Relaxed structures: P63/mmc Os(0001) on R-3m B6P(10-11)

12 cells of Os(0001) on 3 of B6P(10-11), with [11-20] along [1-10-1]; the film is strained by +3.9% and −4.2% in the plane and +0.4% along its normal. The learned potential PET-MAD placed the film on the substrate, for up to three pairs of terminations. DFT then relaxed up to 6 Å on each side of the interface, with the rest of the substrate held and the rest of the film rigid, and the same atoms of each slab alone.

The interface (B144Os72P24), relaxed in r2SCAN+rVV10:
240
Lattice="5.2341 0 0 0.2464 14.7149 0 0 0 44.8" pbc="T T F"
P 1.048 4.36 7.118
P 2.875 9.265 7.118
P 4.702 14.17 7.118
B 3.554 2.469 7.907
B 0.147 7.374 7.907
B 1.974 12.279 7.907
B 2.199 1.526 7.964
B 4.026 6.431 7.964
B 0.619 11.336 7.964
B 3.708 0.77 8.315
B 2.019 3.204 8.316
B 0.3 5.675 8.315
B 3.846 8.109 8.316
B 2.127 10.58 8.315
B 0.438 13.014 8.316
B 4.657 2.037 9.189
B 3.535 3.653 9.189
B 1.25 6.941 9.189
B 5.362 8.558 9.189
B 3.077 11.846 9.189
B 1.955 13.463 9.189
B 2.183 0.376 9.261
B 1.116 1.918 9.26
B 4.01 5.281 9.261
B 2.943 6.823 9.26
B 0.602 10.186 9.261
B 4.769 11.728 9.26
B 3.676 0.843 10.094
B 2.073 3.152 10.095
B 0.269 5.748 10.094
B 3.9 8.057 10.095
B 2.096 10.653 10.094
B 0.493 12.962 10.095
B 3.642 2.53 10.558
B 0.235 7.434 10.558
B 2.062 12.339 10.558
B 2.183 1.517 10.743
B 4.01 6.422 10.743
B 0.603 11.327 10.743
P 1.09 4.393 11.148
P 2.917 9.298 11.148
P 4.743 14.203 11.148
P 4.639 3.222 12.035
P 1.231 8.127 12.035
P 3.058 13.032 12.035
B 1.724 1.198 12.406
B 3.551 6.103 12.406
B 5.378 11.008 12.406
B 0.253 0.176 12.614
B 2.08 5.081 12.614
B 3.907 9.986 12.614
B 0.229 1.857 13.082
B 3.647 4.471 13.082
B 2.055 6.762 13.082
B 0.24 9.376 13.082
B 3.882 11.667 13.082
B 2.066 14.281 13.082
B 2.794 0.799 13.894
B 1.724 2.339 13.894
B 4.621 5.704 13.894
B 3.551 7.244 13.894
B 1.214 10.609 13.894
B 5.378 12.149 13.894
B 4.513 0.641 14.016
B 2.176 4.006 14.016
B 1.106 5.546 14.016
B 4.003 8.911 14.016
B 2.933 10.451 14.016
B 0.595 13.816 14.016
B 0.253 1.874 14.827
B 3.671 4.488 14.827
B 2.08 6.779 14.827
B 0.264 9.393 14.827
B 3.907 11.684 14.827
B 2.091 14.298 14.827
B 1.82 1.264 15.295
B 3.647 6.169 15.295
B 0.24 11.074 15.295
B 0.349 0.242 15.503
B 2.176 5.147 15.503
B 4.003 10.052 15.503
P 4.496 3.123 15.875
P 1.088 8.028 15.875
P 2.915 12.933 15.875
P 2.812 1.953 16.773
P 4.639 6.858 16.773
P 1.231 11.763 16.773
B 1.724 4.834 17.144
B 3.551 9.739 17.144
B 5.378 14.644 17.144
B 0.253 3.812 17.352
B 2.08 8.717 17.352
B 3.907 13.622 17.352
B 3.636 0.588 17.82
B 1.82 3.202 17.82
B 0.229 5.493 17.82
B 3.647 8.107 17.82
B 2.055 10.398 17.82
B 0.24 13.012 17.82
B 5.131 1.07 18.632
B 2.794 4.435 18.632
B 1.724 5.975 18.632
B 4.621 9.34 18.632
B 3.551 10.88 18.632
B 1.214 14.245 18.632
B 0.349 2.737 18.753
B 4.513 4.277 18.753
B 2.176 7.642 18.753
B 1.106 9.182 18.753
B 4.003 12.547 18.753
B 2.933 14.087 18.753
B 3.66 0.605 19.565
B 1.845 3.219 19.565
B 0.253 5.51 19.565
B 3.671 8.124 19.565
B 2.08 10.415 19.565
B 0.264 13.029 19.565
B 1.82 4.9 20.033
B 3.647 9.805 20.033
B 5.474 14.71 20.033
B 0.349 3.878 20.241
B 2.176 8.783 20.241
B 4.003 13.688 20.241
P 2.68 1.858 20.62
P 4.49 6.754 20.591
P 1.084 11.667 20.609
P 0.995 0.689 21.518
P 2.819 5.58 21.513
P 4.628 10.499 21.51
B 5.148 3.564 21.905
B 1.721 8.467 21.87
B 3.549 13.374 21.902
B 0.239 7.445 22.046
B 3.682 2.532 22.106
B 2.063 12.359 22.086
B 1.808 6.845 22.515
B 0.225 9.116 22.515
B 5.255 1.94 22.58
B 3.66 4.216 22.574
B 3.625 11.743 22.563
B 2.053 14.035 22.568
B 0.982 3.191 23.423
B 5.144 4.697 23.396
B 0.315 6.358 23.424
B 4.476 7.896 23.441
B 2.766 8.079 23.39
B 1.719 9.587 23.377
B 4.601 12.977 23.414
B 3.584 14.492 23.402
B 3.803 1.435 23.483
B 2.707 2.999 23.496
B 2.131 11.266 23.467
B 1.074 12.817 23.48
B 1.797 6.854 24.229
B 0.238 9.117 24.222
B 0.042 1.971 24.347
B 3.702 4.22 24.34
B 3.619 11.754 24.305
B 2.1 14.036 24.306
B 1.732 8.497 24.839
B 5.295 3.675 24.932
B 0.27 7.446 24.862
B 2.111 12.405 24.922
B 3.647 13.437 24.872
B 3.696 2.517 24.964
P 2.49 5.39 25.218
P 4.598 10.432 25.237
P 1.271 0.849 25.305
Os 1.275 4.316 26.849
Os 2.663 1.866 26.854
Os 5.184 1.803 27.022
Os 3.923 4.213 27.024
Os 5.274 6.823 27.006
Os 1.448 9.075 27.029
Os 2.754 11.643 27.013
Os 1.449 13.869 26.967
Os 4.106 14.011 26.985
Os 2.694 6.681 27.108
Os 4.008 9.172 27.095
Os 5.415 11.535 27.068
Os 1.269 0.937 29.108
Os 3.857 0.961 29.063
Os 2.578 3.399 29.068
Os 5.232 3.394 29.131
Os 3.981 5.821 29.126
Os 1.334 5.857 29.134
Os 5.326 8.308 29.149
Os 1.474 10.752 29.133
Os 2.799 13.225 29.086
Os 5.402 13.229 29.141
Os 2.69 8.312 29.203
Os 4.078 10.759 29.167
Os 2.586 1.784 31.263
Os 5.198 1.765 31.252
Os 1.315 4.235 31.267
Os 3.928 4.199 31.265
Os 2.67 6.668 31.268
Os 5.288 6.686 31.29
Os 1.4 9.146 31.3
Os 4.028 9.132 31.292
Os 2.768 11.607 31.282
Os 5.388 11.604 31.277
Os 1.489 14.034 31.263
Os 4.101 14.063 31.294
Os 1.273 0.973 33.453
Os 3.89 0.973 33.453
Os 2.623 3.426 33.453
Os 5.24 3.426 33.453
Os 1.356 5.878 33.453
Os 3.973 5.878 33.453
Os 2.705 8.33 33.453
Os 5.322 8.33 33.453
Os 1.438 10.783 33.453
Os 4.055 10.783 33.453
Os 2.787 13.235 33.453
Os 5.404 13.235 33.453
Os 2.589 1.803 35.637
Os 5.206 1.803 35.637
Os 1.322 4.256 35.637
Os 3.939 4.256 35.637
Os 2.671 6.708 35.637
Os 5.288 6.708 35.637
Os 1.404 9.161 35.637
Os 4.021 9.161 35.637
Os 2.753 11.613 35.637
Os 5.37 11.613 35.637
Os 1.486 14.066 35.637
Os 4.103 14.066 35.637
Os 1.274 0.929 37.729
Os 3.89 0.929 37.729
Os 2.623 3.381 37.729
Os 5.24 3.381 37.729
Os 1.356 5.834 37.729
Os 3.973 5.834 37.729
Os 2.705 8.286 37.729
Os 5.322 8.286 37.729
Os 1.438 10.739 37.729
Os 4.055 10.739 37.729
Os 2.787 13.191 37.729
Os 5.404 13.191 37.729

The strained slab of P63/mmc Os(0001) alone (Os72), relaxed in r2SCAN+rVV10:
72
Lattice="5.2341 0 0 0.2464 14.7149 0 0 0 24" pbc="T T F"
Os 2.615 1.753 6.669
Os 5.231 1.751 6.669
Os 1.347 4.206 6.669
Os 3.964 4.204 6.669
Os 2.697 6.656 6.669
Os 5.314 6.658 6.669
Os 1.429 9.11 6.669
Os 4.046 9.111 6.669
Os 2.779 11.562 6.669
Os 5.396 11.562 6.669
Os 1.511 14.015 6.669
Os 4.129 14.016 6.669
Os 1.3 0.907 8.743
Os 3.917 0.907 8.743
Os 2.649 3.36 8.743
Os 5.266 3.359 8.743
Os 1.382 5.812 8.743
Os 3.999 5.811 8.743
Os 2.732 8.264 8.743
Os 5.348 8.265 8.743
Os 1.464 10.717 8.743
Os 4.081 10.717 8.743
Os 2.813 13.169 8.743
Os 5.431 13.169 8.743
Os 2.616 1.738 10.901
Os 5.233 1.738 10.901
Os 1.348 4.191 10.901
Os 3.965 4.191 10.901
Os 2.698 6.643 10.901
Os 5.315 6.643 10.901
Os 1.43 9.096 10.901
Os 4.047 9.096 10.901
Os 2.78 11.548 10.901
Os 5.397 11.548 10.901
Os 1.512 14.001 10.901
Os 4.13 14.001 10.901
Os 1.298 0.937 13.079
Os 3.915 0.937 13.079
Os 2.648 3.389 13.079
Os 5.265 3.389 13.079
Os 1.381 5.842 13.079
Os 3.998 5.842 13.079
Os 2.73 8.294 13.079
Os 5.347 8.294 13.079
Os 1.463 10.747 13.079
Os 4.08 10.747 13.079
Os 2.812 13.199 13.079
Os 5.429 13.199 13.079
Os 2.614 1.767 15.264
Os 5.231 1.767 15.264
Os 1.347 4.22 15.264
Os 3.964 4.22 15.264
Os 2.696 6.672 15.264
Os 5.313 6.672 15.264
Os 1.429 9.125 15.264
Os 4.046 9.125 15.264
Os 2.778 11.577 15.264
Os 5.395 11.577 15.264
Os 1.511 14.03 15.264
Os 4.128 14.03 15.264
Os 1.298 0.893 17.355
Os 3.915 0.893 17.355
Os 2.648 3.345 17.355
Os 5.265 3.345 17.355
Os 1.381 5.798 17.355
Os 3.998 5.798 17.355
Os 2.73 8.25 17.355
Os 5.347 8.25 17.355
Os 1.463 10.703 17.355
Os 4.08 10.703 17.355
Os 2.812 13.155 17.355
Os 5.429 13.155 17.355
